Relaxed structures from a DFT study of these cases:
- SnCl4 adsorbed on amorphous Si2N2O with 1.7 NH2, 3.4 OH and 3.4 NH per nm²
- the reaction N-H* + SnCl4 → N-SnCl3* + HCl on amorphous Si2N2O with 1.7 NH2, 3.4 OH and 3.4 NH per nm²
- the reaction O-H* + SnCl4 → O-SnCl3* + HCl on amorphous Si2N2O with 1.7 NH2, 3.4 OH and 3.4 NH per nm²

They can include metastable forms and reference structures, such as a clean host or a free molecule. Learned potentials proposed many of the starting structures, and made any amorphous part.

A slab (Cl4H24N38O18Si35Sn), relaxed in r2SCAN+rVV10 with the first 43 atoms held:
120
Lattice="10.922 0 0 0.0679 10.7905 0 0 0 30" pbc="T T F"
H 0.708 9.594 6
H 10.115 7.177 6.79
N 0.896 10.101 6.853
H 7.608 5.787 6.981
H 4.85 7.588 7.139
H 3.106 3.447 7.18
H 0.412 4.178 7.15
H 6.426 8.573 7.28
H 3.903 5.499 7.486
H 7.761 3.693 7.649
O 9.733 1.228 7.785
H 4.053 0.94 7.923
N 7.094 8.241 7.956
Si 10.594 10.637 7.956
N 2.712 3.195 8.079
Si 4.576 6.609 8.206
Si 7.427 6.565 8.23
Si 10.137 7.73 8.165
N 9.49 9.339 8.226
N 7.232 0.273 8.261
Si 1.631 9.395 8.302
H 3.095 9.39 8.338
N 7.762 3.068 8.436
Si 1.142 3.917 8.402
H 6.286 0.528 8.525
Si 8.35 1.5 8.583
N 0.922 7.84 8.628
Si 3.59 1.934 8.909
Si 7.85 9.495 8.861
N 6.018 6.035 9.082
N 8.939 6.819 9.06
N 0.775 10.541 9.269
N 3.588 7.161 9.469
O 0.424 2.97 9.571
N 1.164 5.246 9.554
Si 1.85 6.815 9.665
O 4.874 2.335 9.835
O 2.588 1.441 10.069
Si 8.107 3.356 10.133
N 8.503 1.684 10.304
N 9.365 4.446 10.44
Si 9.002 6.091 10.548
Si 0.161 4.258 10.594
Si 1.46 0.438 10.609
N 7.647 9.664 10.613
Si 6.158 5.464 10.724
N 6.683 3.828 10.958
Si 3.831 7.175 11.19
Si 7.762 0.543 11.26
Si 5.552 2.573 11.302
O 10.336 6.6 11.294
N 2.101 7.254 11.347
O 2.454 10.034 11.271
N 7.518 6.318 11.37
O 4.795 5.889 11.497
N 0.437 1.043 11.886
N 6.262 1.115 11.985
N 0.134 9.108 12.048
Si 1.806 8.78 12.068
O 4.384 8.365 12.154
O 4.586 3.375 12.319
N 0.427 4.009 12.322
Si 7.958 9.217 12.32
Si 10.428 7.646 12.545
N 8.798 10.733 12.536
Si 10.47 10.61 12.674
Si 0.842 2.406 12.884
Si 8.005 6.432 12.998
N 8.828 7.922 12.964
N 2.46 2.222 13.354
N 6.632 9.318 13.421
Si 5.917 0.161 13.456
Si 3.678 3.373 13.641
Si 10.747 5.08 13.681
N 8.984 5.161 13.706
N 0.359 6.746 13.697
N 2.3 8.673 13.724
Si 3.973 8.966 13.673
N 4.309 10.672 13.766
O 3.155 4.794 14.186
N 6.853 6.425 14.244
O 10.915 2.123 14.282
O 10.748 10.44 14.284
Si 3.251 1.119 14.439
O 6.62 0.959 14.724
O 6.876 3.644 14.736
Si 6.433 8.065 14.698
Si 1.359 7.672 14.788
N 4.408 2.4 14.878
Si 7.692 5.033 14.875
N 4.773 8.201 14.962
N 0.538 4.571 15.148
Si 0.328 0.832 15.238
Si 6.044 2.367 15.301
H 4.254 7.47 15.446
N 2.02 0.649 15.526
H 0.311 3.635 15.451
Si 2.169 4.998 15.515
H 10.723 9.052 15.576
N 2.317 6.671 15.8
O 0.488 8.467 15.915
O 7.418 8.304 15.983
H 2.291 10.736 16.228
H 7.409 9.156 16.425
N 8.256 5.197 16.539
O 10.36 0.782 16.575
H 9.231 4.904 16.645
O 2.51 4.054 16.781
H 8.229 6.188 16.807
H 2.155 6.916 16.772
N 6.402 2.39 17.038
H 3.379 4.179 17.183
Cl 5.268 5.423 17.176
H 10.406 1.434 17.283
H 7.154 1.738 17.268
H 5.613 2.131 17.629
Sn 7.105 4.27 18.3
Cl 9.114 2.954 18.624
Cl 7.828 6.156 19.515
Cl 5.758 3.248 19.955

A slab (Cl4H24N38O18Si35Sn), relaxed in r2SCAN+rVV10 with the first 43 atoms held:
120
Lattice="10.922 0 0 0.0679 10.7905 0 0 0 30" pbc="T T F"
H 0.708 9.594 6
H 10.115 7.177 6.79
N 0.896 10.101 6.853
H 7.608 5.787 6.981
H 4.85 7.588 7.139
H 3.106 3.447 7.18
H 0.412 4.178 7.15
H 6.426 8.573 7.28
H 3.903 5.499 7.486
H 7.761 3.693 7.649
O 9.733 1.228 7.785
H 4.053 0.94 7.923
N 7.094 8.241 7.956
Si 10.594 10.637 7.956
N 2.712 3.195 8.079
Si 4.576 6.609 8.206
Si 7.427 6.565 8.23
Si 10.137 7.73 8.165
N 9.49 9.339 8.226
N 7.232 0.273 8.261
Si 1.631 9.395 8.302
H 3.095 9.39 8.338
N 7.762 3.068 8.436
Si 1.142 3.917 8.402
H 6.286 0.528 8.525
Si 8.35 1.5 8.583
N 0.922 7.84 8.628
Si 3.59 1.934 8.909
Si 7.85 9.495 8.861
N 6.018 6.035 9.082
N 8.939 6.819 9.06
N 0.775 10.541 9.269
N 3.588 7.161 9.469
O 0.424 2.97 9.571
N 1.164 5.246 9.554
Si 1.85 6.815 9.665
O 4.874 2.335 9.835
O 2.588 1.441 10.069
Si 8.107 3.356 10.133
N 8.503 1.684 10.304
N 9.365 4.446 10.44
Si 9.002 6.091 10.548
Si 0.161 4.258 10.594
Si 1.453 0.447 10.607
N 7.633 9.659 10.613
Si 6.156 5.463 10.725
N 6.685 3.828 10.956
Si 3.83 7.178 11.187
Si 7.753 0.542 11.253
Si 5.559 2.568 11.296
O 10.324 6.593 11.327
N 2.098 7.255 11.347
O 2.444 10.038 11.268
N 7.518 6.313 11.373
O 4.795 5.894 11.498
N 0.416 1.054 11.866
N 6.263 1.115 11.988
N 0.115 9.11 12.03
O 4.395 8.377 12.133
Si 1.785 8.785 12.054
O 4.589 3.373 12.298
N 0.418 4.02 12.329
Si 7.952 9.22 12.325
N 8.781 10.736 12.53
Si 10.416 7.659 12.569
Si 10.455 10.621 12.657
Si 0.825 2.407 12.881
Si 8.007 6.423 13.001
N 8.811 7.923 12.975
N 2.451 2.212 13.316
Si 5.919 0.184 13.474
N 6.639 9.328 13.452
Si 3.669 3.361 13.602
Si 3.962 8.99 13.639
Si 10.747 5.088 13.7
N 8.974 5.158 13.733
N 2.296 8.689 13.701
N 4.308 10.685 13.748
N 0.333 6.777 13.751
O 3.142 4.794 14.11
N 6.852 6.428 14.247
O 10.924 2.124 14.286
O 10.715 10.459 14.251
Si 3.234 1.12 14.419
Si 6.384 8.045 14.661
O 6.589 0.98 14.75
O 6.779 3.696 14.846
Si 1.386 7.709 14.8
N 4.368 2.412 14.874
Si 7.676 5.03 14.902
N 4.739 8.207 14.931
Si 0.326 0.801 15.227
N 0.553 4.576 15.161
Si 6.001 2.359 15.407
H 4.216 7.469 15.4
N 2.018 0.64 15.509
H 0.329 3.636 15.458
Si 2.207 4.987 15.472
N 2.326 6.651 15.767
O 0.694 8.706 15.885
O 7.305 8.265 16.056
H 2.287 10.702 16.185
H 3.337 3.376 16.487
N 8.321 5.236 16.542
H 9.331 5.399 16.525
H 10.96 8.343 16.498
H 7.144 9.093 16.534
H 9.578 0.695 16.704
O 10.511 0.916 16.658
O 2.713 4.081 16.712
H 2.362 6.925 16.741
N 6.314 2.309 17.075
H 8.166 4.4 17.112
Cl 5.368 5.868 17.207
H 6.223 1.44 17.582
H 6.015 3.08 17.658
Sn 7.437 6.82 17.961
Cl 9.681 7.659 18.098
Cl 6.474 8.765 18.924
Cl 7.674 5.307 19.743

A slab (Cl4H24N38O18Si35Sn), relaxed in r2SCAN+rVV10 with the first 43 atoms held:
120
Lattice="10.922 0 0 0.0679 10.7905 0 0 0 30" pbc="T T F"
H 0.708 9.594 6
H 10.115 7.177 6.79
N 0.896 10.101 6.853
H 7.608 5.787 6.981
H 4.85 7.588 7.139
H 3.106 3.447 7.18
H 0.412 4.178 7.15
H 6.426 8.573 7.28
H 3.903 5.499 7.486
H 7.761 3.693 7.649
O 9.733 1.228 7.785
H 4.053 0.94 7.923
N 7.094 8.241 7.956
Si 10.594 10.637 7.956
N 2.712 3.195 8.079
Si 4.576 6.609 8.206
Si 7.427 6.565 8.23
Si 10.137 7.73 8.165
N 9.49 9.339 8.226
N 7.232 0.273 8.261
Si 1.631 9.395 8.302
H 3.095 9.39 8.338
N 7.762 3.068 8.436
Si 1.142 3.917 8.402
H 6.286 0.528 8.525
Si 8.35 1.5 8.583
N 0.922 7.84 8.628
Si 3.59 1.934 8.909
Si 7.85 9.495 8.861
N 6.018 6.035 9.082
N 8.939 6.819 9.06
N 0.775 10.541 9.269
N 3.588 7.161 9.469
O 0.424 2.97 9.571
N 1.164 5.246 9.554
Si 1.85 6.815 9.665
O 4.874 2.335 9.835
O 2.588 1.441 10.069
Si 8.107 3.356 10.133
N 8.503 1.684 10.304
N 9.365 4.446 10.44
Si 9.002 6.091 10.548
Si 0.161 4.258 10.594
Si 1.455 0.443 10.608
N 7.643 9.661 10.616
Si 6.159 5.464 10.726
N 6.686 3.829 10.955
Si 3.833 7.179 11.187
Si 7.76 0.543 11.259
Si 5.561 2.569 11.296
O 10.332 6.604 11.302
N 2.1 7.257 11.345
O 2.448 10.035 11.265
N 7.52 6.316 11.375
O 4.796 5.894 11.498
N 0.429 1.046 11.886
N 6.269 1.116 11.988
O 4.398 8.378 12.132
Si 1.796 8.783 12.058
N 0.125 9.115 12.055
O 4.59 3.374 12.297
N 0.418 4.019 12.325
Si 7.956 9.219 12.329
N 8.791 10.734 12.538
Si 10.422 7.652 12.553
Si 10.461 10.618 12.68
Si 0.836 2.415 12.878
Si 8.007 6.426 13.006
N 8.822 7.922 12.973
N 2.456 2.229 13.329
Si 5.926 0.184 13.477
N 6.643 9.328 13.453
Si 3.681 3.376 13.61
Si 3.969 8.988 13.641
Si 10.742 5.085 13.697
N 8.974 5.16 13.732
N 0.348 6.76 13.716
N 2.303 8.679 13.702
N 4.311 10.688 13.741
O 3.157 4.81 14.121
N 6.854 6.433 14.248
O 10.925 2.135 14.283
O 10.712 10.463 14.299
Si 3.251 1.129 14.414
O 6.593 0.983 14.748
Si 6.39 8.05 14.678
O 6.774 3.697 14.805
Si 1.38 7.683 14.784
N 4.377 2.42 14.878
Si 7.672 5.029 14.904
N 4.742 8.212 14.935
Si 0.341 0.844 15.234
N 0.557 4.586 15.156
Si 6.017 2.365 15.404
H 4.214 7.49 15.424
N 2.031 0.629 15.501
H 0.322 3.659 15.479
Si 2.209 4.999 15.474
H 10.748 9.048 15.628
N 2.335 6.666 15.778
O 0.592 8.543 15.92
O 7.31 8.258 16.06
H 2.299 10.628 16.104
H 3.374 3.419 16.495
N 8.297 5.207 16.547
H 7.243 9.111 16.512
O 10.431 0.921 16.616
H 9.3 5.408 16.555
O 2.677 4.056 16.704
H 2.24 6.916 16.758
N 6.323 2.331 17.067
H 8.149 4.354 17.092
Cl 5.339 5.824 17.152
H 10.903 0.998 17.447
H 6.438 1.46 17.561
H 5.989 3.061 17.68
Sn 7.379 6.763 18.018
Cl 9.564 7.628 18.151
Cl 6.302 8.648 18.967
Cl 7.546 5.165 19.741

A slab (Cl4H24N38O18Si35Sn), relaxed in r2SCAN+rVV10 with the first 43 atoms held:
120
Lattice="10.922 0 0 0.0679 10.7905 0 0 0 30" pbc="T T F"
H 0.708 9.594 6
H 10.115 7.177 6.79
N 0.896 10.101 6.853
H 7.608 5.787 6.981
H 4.85 7.588 7.139
H 3.106 3.447 7.18
H 0.412 4.178 7.15
H 6.426 8.573 7.28
H 3.903 5.499 7.486
H 7.761 3.693 7.649
O 9.733 1.228 7.785
H 4.053 0.94 7.923
N 7.094 8.241 7.956
Si 10.594 10.637 7.956
N 2.712 3.195 8.079
Si 4.576 6.609 8.206
Si 7.427 6.565 8.23
Si 10.137 7.73 8.165
N 9.49 9.339 8.226
N 7.232 0.273 8.261
Si 1.631 9.395 8.302
H 3.095 9.39 8.338
N 7.762 3.068 8.436
Si 1.142 3.917 8.402
H 6.286 0.528 8.525
Si 8.35 1.5 8.583
N 0.922 7.84 8.628
Si 3.59 1.934 8.909
Si 7.85 9.495 8.861
N 6.018 6.035 9.082
N 8.939 6.819 9.06
N 0.775 10.541 9.269
N 3.588 7.161 9.469
O 0.424 2.97 9.571
N 1.164 5.246 9.554
Si 1.85 6.815 9.665
O 4.874 2.335 9.835
O 2.588 1.441 10.069
Si 8.107 3.356 10.133
N 8.503 1.684 10.304
N 9.365 4.446 10.44
Si 9.002 6.091 10.548
Si 0.161 4.258 10.594
Si 1.455 0.443 10.608
N 7.651 9.658 10.618
Si 6.159 5.466 10.727
N 6.686 3.829 10.956
Si 3.833 7.184 11.187
Si 7.763 0.54 11.261
Si 5.561 2.567 11.296
O 10.329 6.613 11.296
N 2.099 7.26 11.343
O 2.445 10.035 11.264
N 7.522 6.315 11.378
O 4.797 5.899 11.499
N 0.432 1.045 11.889
N 6.266 1.11 11.981
O 4.396 8.387 12.13
Si 1.795 8.784 12.06
N 0.124 9.116 12.078
O 4.595 3.373 12.303
N 0.421 4.02 12.321
Si 7.96 9.212 12.33
N 8.793 10.732 12.543
Si 10.425 7.644 12.559
Si 10.463 10.624 12.689
Si 0.844 2.42 12.872
Si 8.006 6.414 13.012
N 8.824 7.917 12.99
N 2.461 2.226 13.332
Si 5.926 0.186 13.476
N 6.647 9.328 13.454
Si 3.687 3.373 13.618
Si 3.965 8.988 13.645
Si 10.745 5.074 13.704
N 0.363 6.741 13.702
N 2.3 8.682 13.702
N 8.975 5.158 13.752
N 4.313 10.687 13.758
O 3.161 4.806 14.128
N 6.848 6.434 14.244
O 10.909 2.158 14.263
O 10.707 10.496 14.321
Si 3.253 1.132 14.43
O 6.611 1.001 14.722
Si 6.377 8.054 14.674
Si 1.385 7.669 14.776
N 4.389 2.42 14.884
O 6.805 3.711 14.915
Si 7.682 5.062 14.95
N 4.731 8.19 14.926
Si 0.339 0.899 15.247
N 0.569 4.583 15.16
Si 6.026 2.357 15.426
H 4.2 7.458 15.397
N 2.02 0.677 15.52
H 0.31 3.685 15.539
Si 2.217 4.997 15.485
H 10.889 9.188 15.454
N 2.334 6.665 15.78
O 0.537 8.523 15.865
O 7.194 8.339 16.108
H 8.098 8.684 16.092
H 2.223 0.008 16.255
H 3.367 3.413 16.529
N 8.31 5.355 16.571
H 9.296 5.622 16.562
O 10.542 1.005 16.683
O 2.692 4.076 16.725
H 9.585 0.946 16.753
H 2.276 6.933 16.757
N 6.334 2.224 17.086
H 8.229 4.54 17.181
Cl 5.326 5.833 17.16
H 6.23 1.333 17.549
H 6.101 2.98 17.716
Sn 7.269 6.918 18.054
Cl 9.398 7.96 18.078
Cl 6.076 8.63 19.124
Cl 7.654 5.298 19.722

A slab (Cl4H24N38O18Si35Sn), relaxed in r2SCAN+rVV10 with the first 43 atoms held:
120
Lattice="10.922 0 0 0.0679 10.7905 0 0 0 30" pbc="T T F"
H 0.708 9.594 6
H 10.115 7.177 6.79
N 0.896 10.101 6.853
H 7.608 5.787 6.981
H 4.85 7.588 7.139
H 3.106 3.447 7.18
H 0.412 4.178 7.15
H 6.426 8.573 7.28
H 3.903 5.499 7.486
H 7.761 3.693 7.649
O 9.733 1.228 7.785
H 4.053 0.94 7.923
N 7.094 8.241 7.956
Si 10.594 10.637 7.956
N 2.712 3.195 8.079
Si 4.576 6.609 8.206
Si 7.427 6.565 8.23
Si 10.137 7.73 8.165
N 9.49 9.339 8.226
N 7.232 0.273 8.261
Si 1.631 9.395 8.302
H 3.095 9.39 8.338
N 7.762 3.068 8.436
Si 1.142 3.917 8.402
H 6.286 0.528 8.525
Si 8.35 1.5 8.583
N 0.922 7.84 8.628
Si 3.59 1.934 8.909
Si 7.85 9.495 8.861
N 6.018 6.035 9.082
N 8.939 6.819 9.06
N 0.775 10.541 9.269
N 3.588 7.161 9.469
O 0.424 2.97 9.571
N 1.164 5.246 9.554
Si 1.85 6.815 9.665
O 4.874 2.335 9.835
O 2.588 1.441 10.069
Si 8.107 3.356 10.133
N 8.503 1.684 10.304
N 9.365 4.446 10.44
Si 9.002 6.091 10.548
Si 0.161 4.258 10.594
Si 1.456 0.439 10.61
N 7.663 9.644 10.608
Si 6.16 5.462 10.727
N 6.685 3.823 10.951
Si 7.78 0.519 11.24
Si 3.832 7.168 11.189
Si 5.591 2.542 11.278
O 10.336 6.607 11.291
N 2.102 7.255 11.347
O 2.449 10.033 11.269
N 7.519 6.302 11.388
O 4.78 5.864 11.491
N 0.436 1.039 11.895
N 6.267 1.075 11.92
O 4.396 8.361 12.143
Si 1.803 8.78 12.071
N 0.133 9.109 12.079
N 0.417 4.019 12.324
Si 7.961 9.207 12.328
O 4.667 3.293 12.372
N 8.801 10.726 12.53
Si 10.419 7.641 12.554
Si 10.466 10.612 12.698
Si 0.815 2.418 12.878
Si 7.985 6.411 13.037
N 8.819 7.908 12.971
N 2.455 2.23 13.329
Si 5.929 0.18 13.415
N 6.632 9.343 13.422
Si 3.651 3.395 13.577
Si 10.728 5.081 13.715
N 0.363 6.747 13.702
N 2.311 8.688 13.719
Si 3.989 8.973 13.659
N 4.312 10.702 13.729
N 8.969 5.159 13.772
O 3.157 4.825 14.089
O 10.913 2.149 14.278
N 6.849 6.459 14.286
O 10.714 10.474 14.32
Si 3.202 1.082 14.39
O 6.58 1.09 14.604
Si 6.45 8.11 14.728
Si 1.368 7.683 14.785
N 4.335 2.457 14.973
O 6.723 3.791 14.956
Si 7.712 5.096 15.026
N 4.777 8.238 14.959
N 0.592 4.582 15.145
Si 0.304 0.875 15.258
Si 6.091 2.376 15.439
H 4.251 7.516 15.448
N 2.009 0.661 15.51
Si 2.22 5.027 15.46
H 0.278 3.757 15.631
H 10.731 9.06 15.592
H 3.837 2.887 15.787
N 2.358 6.689 15.776
O 0.505 8.476 15.916
O 7.367 8.543 15.998
H 2.285 10.746 16.21
H 7.755 7.817 16.502
O 10.429 0.91 16.646
O 2.813 4.046 16.59
N 8.317 5.348 16.579
H 9.306 5.499 16.722
H 2.238 6.935 16.758
N 6.287 2.093 17.069
H 6.477 1.17 17.423
H 10.776 1.458 17.367
H 7.881 4.933 17.39
H 6.084 2.77 17.79
Cl 5.119 5.061 18.269
Cl 0.572 3.322 18.554
Sn 2.857 4.193 18.585
Cl 2.109 6.255 19.387
Cl 3.641 2.344 19.756

A slab (Cl4H24N38O18Si35Sn), relaxed in r2SCAN+rVV10 with the first 43 atoms held:
120
Lattice="10.922 0 0 0.0679 10.7905 0 0 0 30" pbc="T T F"
H 0.708 9.594 6
H 10.115 7.177 6.79
N 0.896 10.101 6.853
H 7.608 5.787 6.981
H 4.85 7.588 7.139
H 3.106 3.447 7.18
H 0.412 4.178 7.15
H 6.426 8.573 7.28
H 3.903 5.499 7.486
H 7.761 3.693 7.649
O 9.733 1.228 7.785
H 4.053 0.94 7.923
N 7.094 8.241 7.956
Si 10.594 10.637 7.956
N 2.712 3.195 8.079
Si 4.576 6.609 8.206
Si 7.427 6.565 8.23
Si 10.137 7.73 8.165
N 9.49 9.339 8.226
N 7.232 0.273 8.261
Si 1.631 9.395 8.302
H 3.095 9.39 8.338
N 7.762 3.068 8.436
Si 1.142 3.917 8.402
H 6.286 0.528 8.525
Si 8.35 1.5 8.583
N 0.922 7.84 8.628
Si 3.59 1.934 8.909
Si 7.85 9.495 8.861
N 6.018 6.035 9.082
N 8.939 6.819 9.06
N 0.775 10.541 9.269
N 3.588 7.161 9.469
O 0.424 2.97 9.571
N 1.164 5.246 9.554
Si 1.85 6.815 9.665
O 4.874 2.335 9.835
O 2.588 1.441 10.069
Si 8.107 3.356 10.133
N 8.503 1.684 10.304
N 9.365 4.446 10.44
Si 9.002 6.091 10.548
Si 0.161 4.258 10.594
Si 1.455 0.444 10.607
N 7.653 9.657 10.616
Si 6.162 5.47 10.731
N 6.686 3.83 10.954
Si 3.832 7.187 11.186
Si 7.763 0.539 11.259
Si 5.564 2.566 11.293
O 10.336 6.614 11.284
N 2.1 7.264 11.344
O 2.447 10.04 11.267
N 7.525 6.314 11.391
O 4.801 5.907 11.505
N 0.432 1.045 11.887
N 6.264 1.106 11.975
O 4.382 8.396 12.13
Si 1.797 8.789 12.062
N 0.127 9.117 12.076
O 4.595 3.367 12.299
N 0.436 4.019 12.315
Si 7.964 9.209 12.326
Si 10.431 7.641 12.548
N 8.794 10.731 12.542
Si 10.464 10.624 12.688
Si 0.845 2.419 12.868
Si 8.021 6.409 13.029
N 8.834 7.917 12.983
N 2.46 2.225 13.336
N 6.645 9.328 13.443
Si 5.931 0.19 13.476
Si 3.689 3.372 13.613
Si 3.96 8.992 13.647
N 9.002 5.149 13.732
Si 10.764 5.069 13.698
N 0.377 6.737 13.688
N 2.29 8.696 13.714
N 4.318 10.685 13.776
O 3.186 4.819 14.114
O 10.903 2.163 14.257
N 6.912 6.454 14.305
O 10.714 10.498 14.321
Si 3.252 1.134 14.439
O 6.619 1.032 14.704
Si 6.379 8.054 14.66
Si 1.365 7.675 14.774
N 4.379 2.422 14.89
O 6.738 3.775 14.88
N 4.73 8.158 14.905
Si 7.764 5.033 14.989
N 0.615 4.578 15.148
Si 0.332 0.909 15.244
H 4.187 7.417 15.345
Si 6.032 2.392 15.399
H 10.854 9.181 15.443
N 2.014 0.69 15.533
Si 2.252 5.016 15.473
H 0.32 3.71 15.566
N 2.341 6.687 15.776
O 0.457 8.482 15.863
O 7.123 8.495 16.117
H 8.082 8.371 16.176
H 2.221 0.033 16.277
H 3.355 3.394 16.485
N 8.476 5.151 16.505
H 9.442 5.427 16.6
O 10.52 1.016 16.676
H 9.559 1.052 16.705
O 2.808 4.156 16.728
H 2.275 6.946 16.754
N 6.36 2.291 17.061
H 8.092 4.758 17.347
H 6.141 1.432 17.546
Cl 5.435 6.226 17.578
H 6.152 3.084 17.651
Cl 4.986 10.073 17.776
Sn 6.36 8.254 18.29
Cl 8.657 8.543 18.593
Cl 5.796 8.06 20.548

A slab (H24N38O18Si35), relaxed in r2SCAN+rVV10 with the first 43 atoms held:
115
Lattice="10.922 0 0 0.0679 10.7905 0 0 0 30" pbc="T T F"
H 0.708 9.594 6
H 10.115 7.177 6.79
N 0.896 10.101 6.853
H 7.608 5.787 6.981
H 4.85 7.588 7.139
H 3.106 3.447 7.18
H 0.412 4.178 7.15
H 6.426 8.573 7.28
H 3.903 5.499 7.486
H 7.761 3.693 7.649
O 9.733 1.228 7.785
H 4.053 0.94 7.923
N 7.094 8.241 7.956
Si 10.594 10.637 7.956
N 2.712 3.195 8.079
Si 4.576 6.609 8.206
Si 7.427 6.565 8.23
Si 10.137 7.73 8.165
N 9.49 9.339 8.226
N 7.232 0.273 8.261
Si 1.631 9.395 8.302
H 3.095 9.39 8.338
N 7.762 3.068 8.436
Si 1.142 3.917 8.402
H 6.286 0.528 8.525
Si 8.35 1.5 8.583
N 0.922 7.84 8.628
Si 3.59 1.934 8.909
Si 7.85 9.495 8.861
N 6.018 6.035 9.082
N 8.939 6.819 9.06
N 0.775 10.541 9.269
N 3.588 7.161 9.469
O 0.424 2.97 9.571
N 1.164 5.246 9.554
Si 1.85 6.815 9.665
O 4.874 2.335 9.835
O 2.588 1.441 10.069
Si 8.107 3.356 10.133
N 8.503 1.684 10.304
N 9.365 4.446 10.44
Si 9.002 6.091 10.548
Si 0.161 4.258 10.594
Si 1.458 0.439 10.61
N 7.651 9.66 10.607
Si 6.165 5.468 10.73
N 6.688 3.83 10.952
Si 3.833 7.169 11.187
Si 7.766 0.538 11.254
Si 5.568 2.57 11.286
O 10.337 6.606 11.292
N 2.102 7.252 11.348
O 2.451 10.033 11.271
N 7.523 6.311 11.393
O 4.796 5.885 11.497
N 0.431 1.037 11.892
N 6.269 1.115 11.969
O 4.391 8.363 12.14
Si 1.809 8.778 12.068
N 0.138 9.107 12.076
O 4.589 3.366 12.284
N 0.412 4.017 12.326
Si 7.958 9.208 12.311
N 8.797 10.726 12.532
Si 10.425 7.64 12.554
Si 10.463 10.609 12.683
Si 0.828 2.417 12.872
Si 8.004 6.418 13.039
N 8.826 7.919 12.97
N 2.45 2.233 13.321
Si 5.92 0.178 13.44
N 6.627 9.335 13.398
Si 3.681 3.374 13.591
Si 10.733 5.074 13.716
N 0.359 6.743 13.711
N 2.315 8.67 13.72
Si 3.991 8.97 13.656
N 4.308 10.679 13.733
N 8.975 5.157 13.763
O 3.184 4.819 14.102
O 10.916 2.132 14.279
N 6.876 6.467 14.304
O 10.701 10.456 14.315
Si 3.25 1.123 14.391
O 6.594 0.977 14.714
Si 6.456 8.113 14.701
O 6.756 3.709 14.777
Si 1.382 7.663 14.779
N 4.371 2.415 14.863
Si 7.676 5.043 14.98
N 4.783 8.22 14.958
N 0.609 4.564 15.145
Si 0.341 0.849 15.224
Si 6.025 2.369 15.352
H 4.264 7.464 15.4
N 2.032 0.631 15.491
H 0.313 3.689 15.546
Si 2.245 4.997 15.457
H 10.778 9.062 15.558
N 2.358 6.663 15.783
O 0.541 8.484 15.92
O 7.409 8.527 15.966
H 7.588 9.468 16.049
H 2.292 10.598 16.053
H 3.377 3.372 16.402
O 10.46 0.906 16.633
N 8.07 5.134 16.614
O 2.806 4.102 16.696
H 2.203 6.897 16.757
N 6.323 2.301 17.03
H 8.664 5.871 16.962
H 8.139 4.283 17.151
H 0.048 1.112 17.417
H 6.263 1.411 17.498
H 5.973 3.038 17.624

A slab (H24N38O18Si35), relaxed in r2SCAN+rVV10 with the first 43 atoms held:
115
Lattice="10.922 0 0 0.0679 10.7905 0 0 0 30" pbc="T T F"
H 0.708 9.594 6
H 10.115 7.177 6.79
N 0.896 10.101 6.853
H 7.609 5.787 6.981
H 4.85 7.588 7.139
H 3.106 3.447 7.18
H 0.412 4.178 7.151
H 6.426 8.573 7.281
H 3.903 5.499 7.486
H 7.761 3.693 7.649
O 9.733 1.228 7.785
H 4.053 0.94 7.923
N 7.094 8.241 7.956
Si 10.594 10.637 7.956
N 2.712 3.195 8.079
Si 4.576 6.609 8.206
Si 7.427 6.565 8.23
Si 10.137 7.73 8.165
N 9.49 9.339 8.226
N 7.232 0.273 8.261
Si 1.631 9.395 8.302
H 3.095 9.39 8.338
N 7.762 3.069 8.437
Si 1.142 3.917 8.402
H 6.286 0.528 8.525
Si 8.35 1.501 8.583
N 0.922 7.84 8.628
Si 3.59 1.934 8.909
Si 7.85 9.495 8.861
N 6.018 6.035 9.082
N 8.939 6.819 9.06
N 0.775 10.541 9.269
N 3.588 7.161 9.469
O 0.424 2.97 9.571
N 1.164 5.246 9.554
Si 1.85 6.815 9.665
O 4.874 2.335 9.835
O 2.588 1.441 10.069
Si 8.107 3.356 10.133
N 8.503 1.684 10.305
N 9.365 4.446 10.44
Si 9.002 6.091 10.548
Si 0.161 4.258 10.594
Si 1.458 0.439 10.61
N 7.651 9.66 10.608
Si 6.164 5.467 10.73
N 6.688 3.829 10.953
Si 3.832 7.169 11.187
Si 7.767 0.538 11.255
Si 5.568 2.569 11.286
O 10.337 6.606 11.293
N 2.102 7.252 11.348
O 2.451 10.033 11.27
N 7.523 6.31 11.393
O 4.795 5.885 11.497
N 0.432 1.037 11.892
N 6.269 1.115 11.97
O 4.391 8.362 12.141
Si 1.808 8.778 12.068
N 0.138 9.106 12.074
O 4.589 3.365 12.283
N 0.412 4.017 12.326
Si 7.958 9.208 12.311
N 8.797 10.725 12.532
Si 10.424 7.639 12.554
Si 10.463 10.608 12.682
Si 0.828 2.417 12.873
Si 8.005 6.417 13.039
N 8.825 7.918 12.971
N 2.449 2.234 13.323
Si 5.92 0.177 13.44
N 6.626 9.335 13.398
Si 3.681 3.374 13.591
Si 10.733 5.074 13.717
N 0.359 6.743 13.711
N 2.315 8.67 13.719
Si 3.99 8.97 13.656
N 4.308 10.679 13.732
N 8.975 5.157 13.764
O 3.185 4.82 14.102
O 10.915 2.133 14.279
N 6.873 6.466 14.301
O 10.702 10.456 14.314
Si 3.251 1.124 14.392
O 6.593 0.974 14.716
Si 6.455 8.112 14.7
O 6.761 3.706 14.775
Si 1.382 7.664 14.78
N 4.373 2.415 14.863
Si 7.673 5.044 14.979
N 4.783 8.22 14.958
N 0.612 4.563 15.144
Si 0.342 0.849 15.223
Si 6.027 2.368 15.352
H 4.263 7.466 15.402
N 2.033 0.631 15.492
H 0.315 3.689 15.548
Si 2.247 4.998 15.457
H 10.781 9.066 15.556
N 2.358 6.665 15.783
O 0.541 8.485 15.92
O 7.41 8.52 15.966
H 7.586 9.462 16.053
H 2.291 10.6 16.057
H 3.381 3.376 16.406
O 10.457 0.903 16.63
N 8.058 5.146 16.616
O 2.808 4.105 16.697
H 2.2 6.896 16.758
N 6.327 2.303 17.027
H 8.627 5.902 16.964
H 8.177 4.292 17.141
H 0.04 1.109 17.417
H 6.261 1.418 17.505
H 6.007 3.054 17.62
